Relaxed structures: amorphous Sb15Ge13Te48Se24

A learned potential made each cell by melting and quenching, and DFT then relaxed it at 0 K.

A cell of the glass, with its volume free (Ge13Sb14Se24Te47), relaxed in r2SCAN+rVV10:
98
Lattice="14.9775 0 0 0 14.9775 0 0 0 14.9775" pbc="T T T"
Te 13.521 10.855 0.001
Te 2.327 12.315 0.003
Te 9.015 9.994 0.121
Te 9.806 14.687 0.328
Se 8.603 6.36 0.354
Se 2.309 3.202 0.468
Te 4.945 13.082 0.802
Ge 12.763 2.872 1.003
Te 5.901 9.119 0.999
Se 5.051 4.962 1.09
Sb 8.457 12.455 1.486
Ge 6.583 6.668 1.609
Ge 9.602 4.645 1.653
Se 14.116 4.645 1.777
Te 3.263 8.636 1.814
Se 0.951 0.203 2.04
Se 13.313 8.391 2.137
Sb 13.446 14.177 2.1
Se 8.185 2.992 2.526
Sb 10.803 8.037 2.811
Te 10.853 11.929 2.869
Te 12.129 1.482 3.122
Se 0.781 11.067 3.09
Te 4.098 14.402 3.2
Se 10.817 5.499 3.512
Te 2.158 5.31 3.718
Sb 0.133 3.284 3.776
Sb 3.281 10.727 3.8
Se 8.172 14.672 3.82
Se 6.765 6.574 3.952
Sb 0.193 8.649 4.004
Se 5.388 2.74 4.541
Te 6.606 11.101 4.68
Te 13.748 13.065 4.716
Ge 6.143 13.693 4.698
Sb 7.552 4.161 4.765
Ge 9.791 13.214 4.879
Se 10.934 9.025 5.149
Se 2.418 1.087 5.374
Se 13.782 4.637 5.607
Se 2.916 8.927 5.676
Te 11.734 14.522 6.039
Se 2.265 12.477 6.16
Te 2.79 5.081 6.374
Te 13.989 9.666 6.412
Te 8.528 11.67 6.567
Sb 10.775 6.948 6.812
Sb 4.396 2.15 6.885
Ge 1.464 10.348 6.994
Te 11.247 2.941 7.058
Te 7.93 7.037 7.054
Te 5.903 14.589 7.132
Te 8.948 1.356 7.29
Sb 1.049 14.936 7.289
Ge 0.384 4.582 7.369
Sb 3.931 12.302 8.514
Te 6.739 3.624 8.692
Te 14.332 6.477 8.825
Se 10.858 8.685 8.789
Te 0.65 2.523 8.913
Te 4.547 7.341 8.858
Te 12.633 12.234 8.953
Te 10.49 4.585 9.164
Ge 8.559 8.235 9.243
Se 2.748 14.541 9.222
Se 7.094 10.128 9.446
Te 1.976 10.46 9.507
Ge 9.07 0.696 9.85
Te 8.341 13.193 9.824
Te 13.32 14.75 9.788
Te 4.495 4.815 9.916
Sb 12.993 4.622 10.509
Sb 5.708 8.655 11.112
Te 11.262 0.984 11.223
Te 7.455 2.277 11.197
Se 14.308 9.194 11.336
Ge 12.778 11.03 11.269
Te 5.014 12.572 11.354
Te 7.992 7.013 11.482
Te 3.228 2.052 11.651
Te 11.48 6.646 11.784
Se 10.622 10.217 11.756
Te 1.289 5.701 12.005
Sb 9.563 12.586 12.307
Te 3.385 10.847 12.774
Te 13.706 12.764 12.953
Te 2.05 14.706 13.115
Te 7.273 11.157 13.199
Ge 2.858 4.063 13.28
Te 7.747 0.254 13.494
Te 5.275 5.053 13.481
Ge 14.24 8.677 13.659
Te 4.783 0.58 13.75
Te 1.706 7.673 14.008
Se 13.738 1.702 14.101
Te 12.579 6.729 14.276
Se 10.823 3.636 14.836
Ge 0.938 1.335 14.943

A cell of the glass, with its volume free (Ge13Sb16Se24Te49), relaxed in r2SCAN+rVV10:
102
Lattice="14.9576 0 0 0 14.9576 0 0 0 14.9576" pbc="T T T"
Sb 13.171 13.428 0.086
Se 0.833 13.461 0.061
Se 4.005 4.144 0.163
Te 4.515 8.78 0.247
Te 10.857 5.921 0.382
Te 6.767 0.58 0.647
Se 7.478 11.274 0.647
Se 7.012 5.867 0.71
Te 1.049 8.09 0.946
Ge 9.852 11.105 0.919
Te 13.215 1.648 1.131
Se 10.287 13.462 1.185
Sb 2.409 2.556 1.425
Sb 9.393 3.697 1.475
Ge 7.921 13.423 1.624
Sb 13.335 8.624 1.876
Te 8.862 7.738 2.032
Sb 4.97 6.654 2.344
Se 2.177 10.693 2.265
Te 12.449 5.953 2.746
Te 0.819 4.349 3.034
Te 10.466 9.911 3.143
Te 14.706 0.503 3.23
Te 4.934 11.753 3.385
Te 3.106 13.894 3.446
Se 10.999 3.32 3.51
Te 13.814 12.871 3.519
Te 6.089 2.325 3.668
Te 10.032 0.862 3.809
Te 6.759 8.345 3.945
Te 7.26 13.153 4.12
Se 13.987 9.405 4.272
Ge 1.391 9.824 4.264
Te 5.477 4.725 4.831
Te 3.179 8.001 4.87
Ge 11.507 13.178 5.11
Sb 8.209 5.885 5.221
Te 4.102 0.622 5.354
Te 1.862 3.961 5.568
Sb 7.891 1.249 5.798
Te 13.011 5.577 5.846
Te 14.264 1.872 5.994
Te 1.605 11.605 6.199
Te 10.88 7.275 6.443
Ge 1.994 6.381 6.532
Se 9.19 3.437 6.674
Se 8.702 9.98 6.698
Te 12.062 0.265 6.928
Se 12.441 11.388 6.896
Se 5.998 12.714 7.203
Te 14.651 7.379 7.29
Se 7.194 6.357 7.596
Te 9.348 13.865 7.729
Te 2.482 14.482 7.76
Ge 6.855 10.645 8.035
Te 5.765 2.227 8.064
Se 5.109 9.052 8.12
Ge 7.535 4.103 8.333
Sb 13.721 13.256 8.31
Te 13.763 3.273 8.392
Te 1.16 10.054 8.492
Sb 10.186 11.264 8.541
Se 3.159 5.977 8.557
Ge 4.295 12.852 8.842
Te 11.569 6.08 9.225
Ge 3.628 10.507 9.297
Te 2.546 1.687 9.535
Sb 0.868 5.567 9.945
Sb 7.787 0.238 9.967
Te 14.786 1.339 10.135
Te 10.165 1.96 10.221
Se 7.812 10.887 10.194
Te 11 8.46 10.463
Ge 8.393 3.773 10.685
Te 12.386 12.456 10.738
Sb 8.244 7.704 10.795
Se 5.092 13.872 10.797
Se 1.522 12.648 11.253
Te 0.998 8.027 11.47
Se 4.197 9.949 11.545
Te 12.974 4.811 11.593
Se 2.16 4.053 11.785
Te 6.558 2.332 11.978
Se 9.001 5.536 12.129
Se 5.254 6.086 12.152
Ge 6.149 11.998 12.151
Te 8.674 13.63 12.315
Te 12.464 14.635 12.452
Sb 1.035 14.782 12.783
Sb 13.625 7.172 12.921
Se 7.827 8.863 13.089
Sb 2.377 11.146 13.13
Sb 2.887 5.967 13.414
Ge 8.258 0.949 13.506
Te 3.67 0.465 13.709
Te 10.844 9.916 13.78
Ge 6.189 7.348 13.902
Te 10.355 2.442 14.028
Te 13.468 10.706 14.212
Te 0.32 2.548 14.411
Te 4.355 12.842 14.432
Se 0.012 5.933 14.803

A cell of the glass, with its volume free (Ge13Sb14Se24Te47), relaxed in r2SCAN+rVV10:
98
Lattice="14.9537 0 0 0 14.9537 0 0 0 14.9537" pbc="T T T"
Te 14.353 9.083 0.129
Te 5.203 12.745 0.203
Te 5.285 1.773 0.393
Ge 3.086 4.552 0.38
Te 7.993 5.327 0.389
Se 3.483 9.159 0.6
Se 1.159 5.937 0.69
Ge 1.465 10.165 1.392
Te 1.04 12.766 1.819
Te 12.025 14.53 1.758
Te 7.319 9.229 1.859
Te 11.499 3.69 2.028
Sb 4.111 14.402 2.163
Te 14.408 0.93 2.307
Sb 9.229 2.011 2.3
Te 4.481 4.224 2.601
Ge 13.974 8.413 2.658
Te 8.487 11.354 3.099
Te 11.45 9.026 3.235
Sb 9.245 5.671 3.277
Te 13.935 5.82 3.442
Se 4.251 11.835 3.418
Te 6.524 0.066 3.636
Te 3.551 6.593 3.632
Se 0.99 9.319 3.631
Te 6.894 7.371 3.906
Te 10.561 0.189 4.016
Te 1.661 2.869 3.985
Se 8.088 3.514 4.137
Ge 6.356 12.458 4.213
Ge 1.425 5.442 4.562
Se 13.516 12.043 4.595
Te 13.852 2.369 4.686
Ge 12.18 10.294 5.408
Ge 12.868 6.353 5.89
Te 8.447 9.138 5.936
Te 10.304 5.841 6.077
Se 2.359 12.641 6.339
Te 4.282 8.795 6.512
Te 13.823 8.637 6.708
Se 6.335 12.271 6.668
Sb 12.704 13.527 6.666
Se 8.506 0.064 6.78
Sb 5.832 0.208 6.836
Te 10.231 11.185 6.879
Se 14.906 14.949 7.028
Te 2.559 2.006 7.132
Te 11.019 3.201 7.074
Te 1.405 5.978 7.102
Ge 4.139 11.31 7.123
Se 6.382 2.94 7.219
Te 3.973 4.361 7.228
Te 13.735 4.345 7.359
Se 7.058 6.219 8.142
Sb 6.658 8.789 8.267
Se 13.665 11.822 8.401
Sb 1.029 13.118 8.571
Ge 9.286 0.178 9.032
Te 11.8 0.66 8.971
Ge 6.385 2.234 9.505
Te 2.212 9.381 9.479
Se 5.694 14.907 9.507
Te 10.861 6.733 9.73
Te 12.253 9.081 9.724
Te 4.175 11.34 9.74
Te 2.475 1.095 9.851
Sb 0.063 2.55 9.968
Se 9.023 12.831 9.972
Se 8.675 2.214 10.141
Ge 6.488 5.876 10.453
Te 14.597 6.77 10.828
Te 4.954 3.784 11.039
Te 1.486 4.694 11.033
Se 5.549 7.951 11.102
Sb 11.389 12.771 11.105
Te 8.135 9.058 11.343
Se 8.518 5.32 11.544
Te 0.585 10.431 11.543
Sb 12.415 5.172 11.553
Ge 7.232 11.644 11.792
Te 10.928 10.087 12.044
Te 13.755 1.493 12.38
Te 1.088 14.139 12.684
Se 7.655 14.892 12.688
Sb 7.71 3.382 13.13
Te 2.521 11.704 13.06
Se 11.065 14.106 13.308
Sb 5.133 14.847 13.253
Se 10.267 2.764 13.374
Se 11.815 6.37 13.83
Se 4.355 5.918 13.852
Sb 2.236 7.562 13.907
Se 8.448 11.306 13.897
Te 14.556 3.467 14.075
Te 2.207 2.293 14.461
Te 14.286 13.177 14.682
Sb 8.843 13.731 14.681
Ge 10.465 4.651 14.779

A cell of the glass, with its volume free (Ge13Sb16Se24Te49), relaxed in r2SCAN+rVV10:
102
Lattice="15.0795 0 0 0 15.0795 0 0 0 15.0795" pbc="T T T"
Ge 13.666 3.421 0.09
Te 4.237 1.562 0.249
Te 7.645 3.274 0.389
Ge 6.365 8.117 0.548
Te 13.211 12.559 0.462
Ge 9.429 13.507 0.555
Te 7.005 14.465 0.614
Se 2.863 8.054 0.807
Ge 12.344 8.608 0.855
Sb 10.278 2.039 1.317
Se 1.809 3.957 1.444
Te 14.692 5.382 1.466
Ge 3.521 14.45 1.458
Se 14.559 9.139 1.623
Te 13.237 1.338 1.664
Te 6.141 10.47 1.704
Sb 8.25 5.677 1.948
Te 11.688 6.303 1.933
Se 5.695 6.423 2.052
Sb 3.322 10.313 2.239
Te 10.756 10.264 2.15
Se 1.342 14.835 2.385
Te 10.861 13.909 2.688
Te 7.126 1.12 3.591
Te 4.67 13.42 3.632
Ge 1.606 3.747 3.796
Te 10.73 3.293 3.973
Te 8.937 8.232 4.018
Te 3.951 2.62 4.169
Sb 11.819 7.974 4.296
Ge 2.186 13.819 4.359
Se 0.857 11.867 4.498
Te 8.046 3.552 4.643
Se 14.709 2.693 4.651
Te 3.757 8.992 4.706
Se 1.253 5.915 4.769
Te 8.365 12.155 4.806
Sb 9.233 14.851 4.92
Te 12.313 13.697 5.874
Ge 2.031 10.436 6.01
Te 7.754 6.776 6.106
Sb 14.82 4.639 6.425
Te 12.372 6.255 6.392
Te 6.207 11.749 6.44
Se 1.729 14.96 6.37
Ge 3.513 1.461 6.485
Se 0.074 9.079 6.452
Te 4.392 5.117 6.697
Te 11.509 11.208 6.803
Te 5.603 0.352 7.446
Te 8.047 9.122 7.586
Te 11.717 0.708 7.69
Te 2.503 3.461 7.899
Ge 13.844 10.571 7.904
Se 3.174 11.136 7.958
Te 9.022 0.257 8.097
Se 10.146 4.122 8.085
Se 14.889 12.69 8.113
Te 3.966 7.239 8.409
Sb 7.796 3.151 8.831
Te 1.102 7.548 8.969
Te 10.415 8.483 9.032
Te 7.714 12.003 9.185
Se 14.978 1.625 9.409
Ge 9.748 5.989 9.499
Te 7.184 5.84 9.921
Sb 5.84 9.835 9.861
Sb 4.918 13.513 9.919
Sb 1.492 11.969 10.048
Se 2.469 14.421 9.966
Te 13.83 9.19 10.109
Sb 13.275 14.572 10.14
Te 13.251 5.212 10.362
Ge 13.805 2.744 11.122
Te 11.418 12.203 11.069
Te 3.748 2.68 11.291
Se 11.864 1.424 11.395
Te 2.208 6.746 11.442
Se 4.213 11.324 11.408
Te 8.129 2.247 11.504
Se 11.019 5.599 11.502
Te 8.825 12.347 11.875
Te 7.35 8.812 12.013
Se 14.988 13.602 12.019
Se 5.721 14.583 12.272
Sb 7.549 4.637 12.808
Sb 3.26 0.383 12.893
Te 4.634 4.648 12.984
Te 15 6.931 13.047
Sb 13.69 11.354 13.009
Te 0.286 2.787 13.27
Te 4.959 8.311 13.441
Te 12.098 8.733 13.414
Se 1.16 10.634 13.433
Se 10.301 15.069 14.021
Sb 5.844 12.391 14.069
Sb 12.933 15.001 14.194
Te 11.229 3.894 14.435
Ge 0.848 8.727 14.779
Se 3.358 12.728 14.844
Te 9.424 10.999 14.86
Se 8.566 7.476 15.063

A cell of the glass, with its volume free (Ge13Sb14Se24Te47), relaxed in r2SCAN+rVV10:
98
Lattice="14.8302 0 0 0 14.8302 0 0 0 14.8302" pbc="T T T"
Te 1.312 14.694 0.003
Ge 14.05 5.015 0.093
Te 12.196 1.779 0.24
Te 10.855 6.902 0.172
Te 7.668 4.974 0.267
Te 4.473 7.992 0.37
Se 8.548 13.776 0.508
Ge 2.679 4.676 0.609
Se 12.02 9.127 0.845
Te 7.934 9.592 0.785
Te 4.885 13.023 0.982
Sb 6.982 0.868 1.328
Se 1.512 10.627 1.285
Se 4.085 2.715 1.442
Se 0.56 3.592 1.396
Se 12.176 5.273 1.571
Te 9.058 3.113 1.869
Sb 11.731 14.373 2.018
Ge 10.132 9.656 2.208
Te 6.957 6.756 2.406
Sb 3.767 9.959 2.359
Sb 7.388 12.426 2.46
Te 2.931 13.786 2.777
Sb 14.471 11.246 3.131
Te 2.067 5.996 3.196
Te 10.308 11.861 3.571
Te 14.119 14.066 3.608
Se 5.736 4.81 3.653
Se 13.977 7.757 3.827
Se 9.998 7.877 3.833
Se 7.094 14.753 3.791
Sb 4.065 1.069 4.325
Sb 7.799 3.066 4.496
Se 13.135 4.053 4.514
Te 3.174 8.128 4.574
Te 1.417 2.182 4.711
Te 10.374 1.461 4.905
Ge 11.997 8.461 4.986
Te 7.219 9.65 5.013
Te 1.52 11.504 5.243
Ge 2.543 4.564 5.373
Ge 13.859 6.066 5.518
Te 12.405 10.96 5.698
Te 5.36 11.525 5.719
Te 9.061 5.168 5.751
Se 3.561 14.19 6.324
Sb 11.405 3.568 6.448
Te 5.097 5.478 6.388
Ge 6.351 7.955 6.831
Se 12.141 7.046 6.913
Te 9.836 13.692 6.935
Te 14.813 9.943 6.954
Te 1.054 5.907 7.123
Te 13.047 0.919 7.231
Te 6.565 1.785 7.458
Sb 1.05 0.92 7.679
Te 4.297 9.139 7.959
Se 8.384 8.021 8.146
Te 9.154 11.243 8.068
Ge 4.914 14.733 8.193
Ge 8.572 0.499 8.565
Te 2.764 3.072 8.561
Te 6.19 12.514 8.702
Te 4.149 6.518 8.949
Se 10.29 2.036 9.214
Te 1.507 11.815 9.38
Se 7.112 4.555 9.48
Se 14.004 1.45 9.609
Te 3.341 0.856 10.121
Ge 8.179 6.618 10.061
Sb 13.909 10.524 10.124
Te 14.331 4.615 10.22
Se 12.281 12.635 10.233
Ge 10.401 11.189 10.369
Ge 9.103 3.67 10.505
Te 0.406 7.294 10.464
Se 11.03 8.914 10.55
Se 10.341 5.699 10.564
Te 7.618 14.126 10.651
Sb 5.941 2.266 11.496
Te 2.678 12.544 11.808
Te 4.641 10.604 11.922
Te 7.076 7.732 12.129
Te 0.244 0.187 12.245
Se 9.012 11.499 12.284
Te 4.637 4.632 12.428
Te 12.95 4.097 12.628
Sb 13.503 7.836 12.636
Te 2.228 3.31 12.703
Se 14.249 10.333 12.701
Te 8.521 2.622 12.826
Te 3.012 8.604 12.923
Sb 9.493 9.036 12.955
Sb 12.322 14.779 12.952
Se 5.175 0.53 13.314
Ge 3.256 1.538 14.368
Se 0.321 7.089 14.592
Te 12.473 12.613 14.767

A cell of the glass, with its volume free (Ge13Sb16Se24Te49), relaxed in r2SCAN+rVV10:
102
Lattice="15.1724 0 0 0 15.1724 0 0 0 15.1724" pbc="T T T"
Te 0.022 2.788 0.166
Se 9.8 7.332 0.215
Sb 11.679 9.14 0.435
Se 5.161 10.042 0.404
Te 2.311 1.293 0.474
Te 6.416 3.257 0.461
Se 10.509 12.638 0.708
Ge 7.159 11.292 0.895
Ge 0.256 11.862 0.938
Te 8.959 1.093 1.131
Te 2.798 12.285 1.09
Te 1.144 5.13 1.233
Te 10.467 3.48 1.269
Te 6.578 13.778 1.515
Te 14.175 14.078 1.591
Te 2.51 8.103 1.929
Sb 10.816 14.557 2.446
Ge 1.195 0.07 2.525
Se 6.245 7.297 2.476
Te 13.986 6.445 2.584
Te 8.811 10.205 2.601
Te 12.643 2.791 2.843
Se 14.536 10.603 2.855
Sb 7.019 4.4 3.112
Ge 4.143 6.792 3.493
Te 11.931 8.629 3.468
Te 2.756 13.449 3.6
Te 4.218 4.206 3.675
Sb 0.512 8.49 3.842
Te 9.943 6.755 3.874
Se 5.237 10.711 4.241
Te 0.697 1.956 4.278
Te 8.937 13.405 4.318
Te 7.347 1.741 4.405
Sb 7.172 8.846 4.399
Te 10.124 0.88 5.341
Te 11.736 3.338 5.421
Te 14.5 13.333 5.599
Se 3.793 7.331 5.775
Ge 4.066 9.697 6.026
Sb 10.75 11.964 6.103
Te 7.294 5.679 6.156
Ge 0.716 0.276 6.268
Se 1.933 10.679 6.382
Te 13.449 6.308 6.522
Se 2.985 14.665 6.537
Sb 10.401 6.223 6.633
Te 12.249 14.401 6.802
Sb 6.718 3.055 6.893
Te 6.392 13.712 6.992
Te 9.585 8.884 7.194
Se 5.429 9.754 7.967
Sb 2.295 12.621 8.076
Se 8.981 2.687 8.18
Se 3.835 3.526 8.176
Te 9.099 12.558 8.27
Te 13.944 8.304 8.364
Ge 4.937 12.023 8.41
Te 0.267 1.211 8.614
Sb 12.942 2.676 8.896
Sb 1.679 4.74 9.179
Se 3.073 6.977 9.351
Te 11.624 11.705 9.365
Te 6.604 15.164 9.442
Te 7.28 6.349 9.481
Sb 10.767 9.043 9.807
Se 11.152 0.973 9.873
Ge 8.825 4.328 9.889
Te 11.282 5.314 9.922
Sb 4.053 1.756 10.054
Te 14.468 6.86 10.68
Se 1.407 10.317 10.667
Te 5.83 12.521 10.821
Se 8.416 9.686 10.853
Ge 1.654 7.96 10.974
Te 14.108 13.704 11.24
Se 14.017 2.698 11.313
Ge 12.751 0.701 11.597
Se 4.945 10.042 11.631
Ge 8.274 7.442 11.679
Te 9.573 13.371 11.725
Te 2.14 3.754 11.808
Te 2.834 13.668 11.947
Te 5.771 2.957 12.034
Sb 4.297 5.66 12.316
Te 8.59 3.611 12.384
Te 11.527 4.863 12.674
Te 7.802 0.045 12.774
Se 11.873 8.985 12.756
Sb 2.405 10.901 13.014
Ge 10.363 7.203 13.081
Se 2.382 7.579 13.168
Te 0.65 14.809 13.205
Se 6.707 7.281 13.52
Ge 6.287 9.619 13.554
Sb 11.778 13.207 13.6
Se 11.932 0.646 13.828
Se 8.201 10.968 13.937
Se 14.969 11.054 13.961
Te 5.592 14.087 14.134
Te 4.18 4.907 15.1
Te 13.864 7.412 15.167
